Relaxed structures: TlCdF2Cl

The amount of Br in TlCdF2Cl was varied, by putting it in place of one Cl atom in cells of 30 and 20 atoms. In each cell the atoms and the lattice relaxed.

TlCdF2Cl (P4mm), relaxed in LDA (SIESTA):
{"group": "P4mm", "cell": {"a": 4.306, "c": 5.367}, "sites": [["Cd", "1b", 0.5, 0.5, 0.3642], ["Cl", "1b", 0.5, 0.5, 0.8256], ["F", "2c", 0, 0.5, 0.2804], ["Tl", "1a", 0, 0, 0.9706]]}

Br substituting for Cl in TlCdF2Cl (P4mm), 16.7% Br, relaxed in r2SCAN+rVV10 (our DFT code):
30
Lattice="-6.2886 0.0014 5.3164 -0.0455 -6.2419 5.371 9.3191 3.1231 5.4576" pbc="T T T"
Tl -0.031 0.021 0.232
Cd -0.052 -3.125 3.525
Cd -3.181 -0.011 3.458
Cd 3.08 0.007 3.478
F -1.634 -1.581 3.774
F 1.514 -1.557 3.761
F 4.634 1.564 3.827
Tl 3.068 -3.156 5.512
Tl -0.099 0.012 5.484
Tl -3.165 -3.132 5.576
Tl 6.195 -0.002 5.606
Cl -0.033 -3.082 6.311
Cl -3.192 0.002 6.268
Br 3.03 -0.018 6.39
Cd -0.086 -3.113 8.857
Cd 6.152 -3.118 8.923
Cd 3.035 0.01 9.028
F -4.799 -4.703 9.117
F -1.657 -4.682 9.08
F 1.47 -4.672 9.145
F -1.648 -1.555 9.118
F 1.463 -1.561 9.224
F 1.474 1.591 9.241
F 7.706 -1.561 9.272
F 4.615 -1.549 9.268
F 4.592 1.569 9.293
Tl 3.008 -3.103 10.949
Cl -0.128 -3.13 11.695
Cl 6.103 -3.142 11.755
Cl 3.013 0.012 11.758

Br substituting for Cl in TlCdF2Cl (P4mm), 16.7% Br, relaxed in rVV10 (our DFT code):
30
Lattice="-6.3367 0.0017 5.4972 -0.0469 -6.2883 5.5522 9.3875 3.1464 5.6401" pbc="T T T"
Tl -0.031 0.025 0.227
Cd -3.205 -0.011 3.515
Cd 3.103 0.006 3.545
Cd -0.052 -3.148 3.57
F -1.642 -1.59 3.922
F 1.524 -1.569 3.917
F 4.666 1.573 3.987
Tl 3.092 -3.183 5.7
Tl -0.105 0.014 5.672
Tl -3.186 -3.155 5.752
Tl 6.238 -0.004 5.794
Cl -0.037 -3.107 6.532
Cl -3.22 -0.001 6.502
Br 3.049 -0.021 6.622
Cd -0.087 -3.135 9.084
Cd 6.196 -3.141 9.163
Cd 3.057 0.011 9.279
F -4.834 -4.734 9.447
F -1.67 -4.715 9.417
F 1.477 -4.707 9.484
F -1.663 -1.568 9.456
F 1.468 -1.576 9.561
F 4.647 -1.566 9.605
F 7.764 -1.57 9.596
F 1.478 1.604 9.578
F 4.628 1.584 9.629
Tl 3.026 -3.127 11.318
Cl -0.132 -3.153 12.111
Cl 6.15 -3.162 12.168
Cl 3.036 0.015 12.151

Br substituting for Cl in TlCdF2Cl (P4mm), 16.7% Br, relaxed in LDA (SIESTA):
30
Lattice="-6.1219 0.0008 5.4213 -0.0471 -6.0742 5.4744 9.0661 3.0393 5.558" pbc="T T T"
Tl -0.03 0.03 0.187
Cd -3.1 -0.015 3.418
Cd -0.052 -3.043 3.468
Cd 2.999 0.009 3.45
F -1.597 -1.545 3.913
F 1.472 -1.514 3.909
F 4.505 1.519 3.992
Tl -0.1 0.019 5.536
Tl 2.991 -3.072 5.564
Tl -3.073 -3.048 5.636
Tl 6.018 -0.007 5.671
Cl -0.026 -2.99 6.421
Cl -3.108 0.002 6.404
Br 2.936 -0.028 6.53
Cd -0.083 -3.026 8.895
Cd 5.983 -3.035 8.99
Cd 2.951 0.01 9.113
F -1.615 -4.554 9.31
F -4.681 -4.583 9.361
F 1.427 -4.543 9.4
F -1.604 -1.511 9.374
F 1.411 -1.527 9.469
F 4.491 -1.512 9.523
F 7.495 -1.517 9.512
F 1.425 1.554 9.496
F 4.469 1.532 9.556
Tl 2.917 -3.028 11.119
Cl -0.133 -3.049 11.939
Cl 5.932 -3.059 11.984
Cl 2.93 0.014 11.966

Br substituting for Cl in TlCdF2Cl (P4mm), 25% Br, relaxed in r2SCAN+rVV10 (our DFT code):
{"group": "I4mm", "cell": {"a": 8.831, "c": 10.816}, "sites": [["Br", "2a", 0, 0, 0.3435], ["Cd", "2a", 0, 0, 0.075], ["Cd", "2a", 0, 0, 0.5873], ["Cd", "4b", 0, 0.5, 0.0753], ["Cl", "2a", 0, 0, 0.8408], ["Cl", "4b", 0, 0.5, 0.3401], ["F", "8d", 0, 0.2501, 0.1034], ["F", "8d", 0, 0.2513, 0.6073], ["Tl", "8c", 0.2487, 0.2487, 0.7664]]}

Br substituting for Cl in TlCdF2Cl (P4mm), 25% Br, relaxed in rVV10 (our DFT code):
{"group": "I4mm", "cell": {"a": 8.878, "c": 11.263}, "sites": [["Br", "2a", 0, 0, 0.8457], ["Cd", "2a", 0, 0, 0.0812], ["Cd", "2a", 0, 0, 0.5682], ["Cd", "4b", 0, 0.5, 0.0683], ["Cl", "2a", 0, 0, 0.342], ["Cl", "4b", 0, 0.5, 0.3427], ["F", "8d", 0, 0.2499, 0.606], ["F", "8d", 0, 0.2518, 0.1102], ["Tl", "8c", 0.2488, 0.2488, 0.2654]]}

Br substituting for Cl in TlCdF2Cl (P4mm), 25% Br, relaxed in LDA (SIESTA):
{"group": "I4mm", "cell": {"a": 8.564, "c": 11.144}, "sites": [["Br", "2a", 0, 0, 0.154], ["Cd", "2a", 0, 0, 0.4363], ["Cd", "2a", 0, 0, 0.9227], ["Cd", "4b", 0, 0.5, 0.4366], ["Cl", "2a", 0, 0, 0.6584], ["Cl", "4b", 0, 0.5, 0.1577], ["F", "8d", 0, 0.2497, 0.3891], ["F", "8d", 0, 0.2523, 0.8858], ["Tl", "8c", 0.2492, 0.2492, 0.7386]]}
